Relaxed surfaces of AgCuZnSnTe4 (I-4)

Miller indices refer to the conventional cell with roughly a = 6.3 Å, c = 12.5 Å. A slab's termination, or an adsorbate's site, needn't be the most stable one. Unless it was free, the lattice is the bulk crystal's, which may come from another functional.

A (112) slab (3 Ag, 3 Cu, 3 Sn, 12 Te and 3 Zn atoms), relaxed in r2SCAN+rVV10 with the first 8 atoms held:
24
Lattice="7.6024 0 0 0 8.7634 0 0 0 22.5942" pbc="T T F"
Cu 5.077 0 10.781
Sn 1.276 2.191 10.781
Ag 5.077 4.382 10.781
Zn 1.276 6.573 10.781
Te 6.34 6.691 11.562
Te 2.671 8.674 11.62
Te 6.237 2.073 11.708
Te 2.535 4.471 11.814
Sn 3.754 6.653 6.585
Cu 0.016 4.427 7.801
Ag -0.001 8.73 7.78
Te 1.305 2.311 7.914
Zn 3.896 2.289 7.856
Te 5.159 4.493 7.97
Te 1.356 6.471 8.144
Te 4.968 8.756 8.194
Ag 2.479 0.022 14.407
Zn 6.33 2.189 14.399
Cu 2.52 4.331 14.384
Sn 6.331 6.553 14.376
Te 3.822 2.304 15.155
Te 0.102 4.302 15.323
Te 3.688 6.431 15.261
Te 7.515 0.053 15.478

A (110) slab (3 Ag, 3 Cu, 3 Sn, 12 Te and 3 Zn atoms), relaxed in r2SCAN+rVV10 with the first 8 atoms held:
24
Lattice="7.6024 0 0 -2.5516 7.1614 0 0 0 25.5624" pbc="T T F"
Te 6.339 0.781 11.582
Zn 3.801 0 11.7
Sn -1.276 3.581 11.7
Te 1.366 4.508 11.818
Te 2.542 1.033 13.801
Ag 0 0 13.891
Cu 2.525 3.581 13.891
Te 4.931 4.42 13.981
Te 1.4 4.502 7.02
Sn 3.748 0.214 7.122
Te 6.563 0.862 7.341
Zn -0.73 3.378 7.9
Ag 2.433 3.617 9.41
Te 5.076 4.609 9.416
Cu 0.05 0.028 9.504
Te 2.463 0.852 9.617
Te 1.213 4.377 15.933
Sn 3.781 0.011 16.11
Te 6.415 0.976 16.179
Zn 6.23 3.673 16.225
Ag 2.965 3.365 17.729
Cu -2.227 6.834 17.678
Te 2.475 0.764 18.405
Te 5.291 4.484 18.458

A (121) slab (4 Ag, 4 Cu, 4 Sn, 16 Te and 4 Zn atoms), relaxed in r2SCAN+rVV10 with the first 12 atoms held:
32
Lattice="7.6024 0 0 -0.0263 11.6014 0 0 0 25.0161" pbc="T T F"
Cu 2.525 6.625 10.581
Te 0.12 5.814 10.815
Zn 1.25 10.768 11.257
Te 6.314 10.09 11.662
Ag 0 3.31 11.933
Te 5.06 2.387 12.407
Sn 6.327 7.453 12.61
Te 3.685 6.549 12.85
Cu 5.051 11.596 13.286
Te 2.645 10.785 13.52
Zn 3.801 4.137 13.962
Te 1.263 3.459 14.366
Te 6.162 8.086 7.248
Te 4.916 0.913 7.824
Sn 0.519 10.005 7.837
Cu 7.265 0.751 8.47
Te 3.612 5.08 8.804
Zn 5.908 6.253 9.006
Ag 5.152 10.004 9.083
Te 2.503 9.052 9.675
Sn 3.915 2.499 9.859
Te 1.231 1.594 10.192
Ag 2.588 8.285 14.71
Te 7.527 7.335 15.142
Sn 1.405 0.795 15.326
Cu 7.04 4.82 15.408
Te 6.314 0.084 15.562
Zn 5.861 9.173 16
Te 4.797 4.358 16.353
Ag 4.426 1.746 16.766
Te 3.629 8.858 17.232
Te 2.692 11.481 17.728

A (211) slab (4 Ag, 4 Cu, 4 Sn, 16 Te and 4 Zn atoms), relaxed in r2SCAN+rVV10 with the first 12 atoms held:
32
Lattice="7.6024 0 0 0.0263 11.6014 0 0 0 24.943" pbc="T T F"
Te 6.366 10.006 10.796
Zn 3.827 10.774 10.981
Te 5.094 5.641 11.35
Ag 2.552 6.631 11.657
Te 3.918 1.674 11.874
Sn 1.276 2.488 12.334
Te 2.432 9.203 12.61
Cu 0.026 9.947 13.01
Te 1.289 5.036 13.501
Zn 6.353 5.804 13.686
Te 0.017 0.67 14.055
Ag 5.077 1.661 14.362
Te 4.716 6.543 7.317
Te 3.939 3.855 7.959
Cu 3.195 8.221 8.318
Te 3.081 10.697 8.494
Zn 1.629 4.287 9.008
Te 1.234 6.823 9.146
Ag 0.694 11.41 9.459
Sn 6.16 7.459 9.624
Te 7.525 2.504 9.858
Cu 5.035 3.351 10.231
Te 6.384 8.336 14.53
Sn 3.72 9.114 15.082
Te 5.011 4.235 15.333
Cu 2.498 5.058 15.849
Zn 1.775 1.223 15.882
Te 3.993 11.578 16.335
Ag 0.362 7.608 16.523
Te 2.926 7.323 17.034
Sn 7.053 5.06 17.166
Te 1.557 3.229 17.466

A (102) slab (5 Ag, 5 Cu, 5 Sn, 20 Te and 5 Zn atoms), relaxed in r2SCAN+rVV10 with the first 8 atoms held:
40
Lattice="6.1966 0 0 0 17.5495 0 0 0 23.3934" pbc="T T F"
Te 4.795 4.368 11.587
Te 4.627 8.946 11.598
Te 4.5 13.115 11.616
Ag 3.098 2.211 11.652
Sn 3.098 6.598 11.652
Cu 3.098 10.985 11.652
Zn 3.098 15.373 11.652
Te 4.668 17.513 11.806
Te 4.539 13.484 6.75
Te 4.861 4.354 7.015
Te 4.685 0.04 7.238
Te 5 8.907 7.183
Zn 3.599 2.361 7.9
Ag 3.689 6.625 7.859
Cu 3.505 15.457 7.87
Sn 3.749 11.204 8
Ag 5.852 13.107 9.167
Cu 5.991 4.424 9.286
Te 1.479 2.429 9.44
Te 1.44 6.445 9.391
Te 1.6 15.197 9.448
Sn 0.088 0.006 9.496
Zn 0.076 8.679 9.501
Te 1.517 11.015 9.619
Te 1.611 10.814 13.741
Te 1.303 2.152 13.788
Zn 0.08 4.584 13.792
Sn 0.1 13.16 13.809
Te 1.512 15.574 13.795
Cu 6.033 0.007 13.991
Te 1.547 6.744 13.958
Ag 5.776 8.831 14.146
Sn 3.652 2.22 15.187
Cu 3.583 6.682 15.433
Ag 3.619 15.258 15.447
Zn 3.604 10.76 15.459
Te 4.797 4.584 16.006
Te 4.875 12.967 16.166
Te 4.815 0.019 16.25
Te 4.539 8.684 16.557

A (101) slab (6 Ag, 6 Cu, 6 Sn, 24 Te and 6 Zn atoms), relaxed in r2SCAN+rVV10 with the first 22 atoms held:
48
Lattice="7.6024 0 0 -2.5516 11.3174 0 0 0 31.0359" pbc="T T F"
Te 2.535 0.543 12.216
Te 5.06 6.202 12.216
Zn 1.276 2.823 12.745
Zn 3.801 8.482 12.745
Te 6.34 2.421 13.425
Te 1.263 8.08 13.425
Cu 5.077 4.52 14.132
Cu 0 10.179 14.132
Te 2.671 3.919 14.725
Te 5.197 9.578 14.725
Sn 6.353 0.558 15.518
Sn 1.276 6.216 15.518
Te 6.237 5.538 16.161
Te 1.159 11.196 16.161
Ag 2.552 2.254 16.904
Ag 5.077 7.913 16.904
Te 0.009 1.67 17.761
Te 2.535 7.329 17.761
Zn 6.353 3.951 18.291
Zn 1.276 9.609 18.291
Te 3.815 3.548 18.97
Te -1.262 9.207 18.97
Te 3.63 6.904 7.693
Te 1.237 0.93 7.96
Te 5.208 3.001 8.915
Te -0.016 8.313 8.922
Cu 2.428 8.535 9.146
Cu 0.137 2.726 9.317
Zn 2.811 2.069 9.653
Sn 3.921 5.341 9.823
Sn -1.364 10.412 10.068
Te 1.293 4.461 10.691
Te 3.524 10.123 10.714
Ag 5.004 1.381 11.18
Ag -0.042 6.932 11.268
Cu 0.116 0.038 19.746
Cu 2.649 5.703 19.75
Te 0.183 5.036 20.213
Te 2.677 10.769 20.224
Sn -1.421 7.223 20.973
Sn 3.929 1.808 21.145
Te 1.249 1.161 21.758
Te 3.682 6.592 21.884
Ag 2.051 8.796 21.908
Ag 6.828 3.427 22.096
Zn -0.19 10.285 22.28
Te -0.149 8.021 23.364
Te 4.942 2.349 23.574

A (114) slab (5 Ag, 5 Cu, 5 Sn, 20 Te and 5 Zn atoms), relaxed in r2SCAN+rVV10 with the first 16 atoms held:
40
Lattice="8.7634 0 0 4.3817 10.7422 0 0 0 26.0398" pbc="T T F"
Cu 4.382 0.019 11.111
Ag 8.763 0.019 11.111
Te 8.853 8.213 11.101
Te 4.292 8.02 11.237
Te 6.454 0.949 12.268
Te 2.309 0.803 12.372
Sn 2.191 3.602 12.378
Zn 6.573 3.602 12.378
Te 4.471 4.638 13.635
Cu 4.382 7.186 13.645
Ag 8.763 7.186 13.645
Te 8.674 4.445 13.772
Te 6.454 8.117 14.802
Zn 2.191 0.028 14.912
Sn 6.573 0.028 14.912
Te 11.073 7.97 14.906
Sn 10.912 10.593 6.749
Te 11.17 7.811 7.221
Te 6.397 7.948 7.211
Zn 6.504 10.376 8.014
Te 8.712 0.929 8.46
Te 4.398 0.684 8.619
Ag 4.292 3.304 9.099
Cu 8.809 3.297 9.161
Zn 10.959 7.363 9.716
Te 6.659 4.367 9.831
Te 2.061 4.623 9.762
Sn 6.572 7.177 9.829
Te 8.85 1.195 16.111
Te 4.294 1.083 16.186
Cu 8.795 3.812 16.234
Ag 4.331 3.963 16.292
Zn 10.953 7.032 17.459
Sn 6.577 7.105 17.461
Te 6.714 4.365 17.561
Te 2.028 4.457 17.612
Cu 8.777 10.005 17.749
Ag 4.341 10.039 17.901
Te 8.835 7.924 18.927
Te 4.316 7.69 19.018

A (213) slab (5 Ag, 5 Cu, 5 Sn, 20 Te and 5 Zn atoms), relaxed in r2SCAN+rVV10 with the first 15 atoms held:
40
Lattice="7.6024 0 0 2.5254 13.624 0 0 0 25.549" pbc="T T F"
Zn 6.353 0.232 10.655
Te 2.535 11.557 11.099
Cu 2.552 2.345 11.231
Te 3.815 0.141 11.439
Sn 6.353 4.459 11.806
Te 7.748 2.038 12.017
Ag 2.552 6.573 12.382
Te 3.711 4.101 12.67
Zn 6.353 8.687 12.958
Te 7.612 6.388 13.402
Cu 2.552 10.801 13.534
Te 3.815 8.596 13.743
Sn 6.353 12.915 14.11
Te 7.748 10.493 14.32
Ag 7.629 1.404 14.685
Te 5.949 12.784 7.386
Te 6.113 0.261 7.967
Ag 5.498 2.794 8.5
Sn 1.451 0.742 8.585
Te 2.78 3.244 8.719
Sn 8.835 9.978 9.023
Te 6.439 5.274 9.084
Zn 1.425 5.378 9.218
Cu 5.194 7.4 9.577
Te 2.702 7.501 9.719
Ag 4.994 11.838 9.874
Te 6.347 9.43 10.416
Te 3.716 12.558 15.024
Zn 3.638 3.688 15.317
Te 5.025 1.236 15.683
Cu 7.625 5.514 15.819
Te 1.269 3.354 16.254
Sn 3.855 7.582 16.373
Te 5.236 5.196 16.753
Ag 7.77 9.896 17.036
Te 8.826 7.274 17.217
Cu 8.174 13.046 17.205
Zn 3.546 11.22 17.301
Te 5.189 9.365 18.016
Te 9.127 11.508 18.8

A (103) slab (3 Ag, 3 Cu, 3 Sn, 12 Te and 3 Zn atoms), relaxed in r2SCAN+rVV10 with the first 10 atoms held:
24
Lattice="6.1966 0 0 -3.0983 11.1801 0 0 0 24.3701" pbc="T T F"
Ag 3.098 0.876 10.283
Te 4.795 3.005 10.643
Sn 3.098 5.179 11.144
Te -1.569 7.491 11.552
Cu 3.098 9.481 12.005
Te 1.402 0.395 12.388
Zn 0 2.603 12.866
Te 1.569 4.671 13.437
Ag 0 6.905 13.727
Te 1.696 9.033 14.087
Te -1.277 8.187 7.202
Te 1.595 1.501 7.938
Sn -2.538 10.227 8.372
Te 1.678 5.583 8.789
Cu 0.517 3.392 9.116
Zn 0.007 7.528 9.4
Te 1.513 9.777 10.025
Sn 3.203 0.109 14.537
Cu 3.529 4.843 14.939
Te 4.586 2.52 15
Zn 3.727 8.657 15.713
Te -1.349 6.458 16.186
Ag 0.208 1.177 16.3
Te -1.109 10.574 16.948
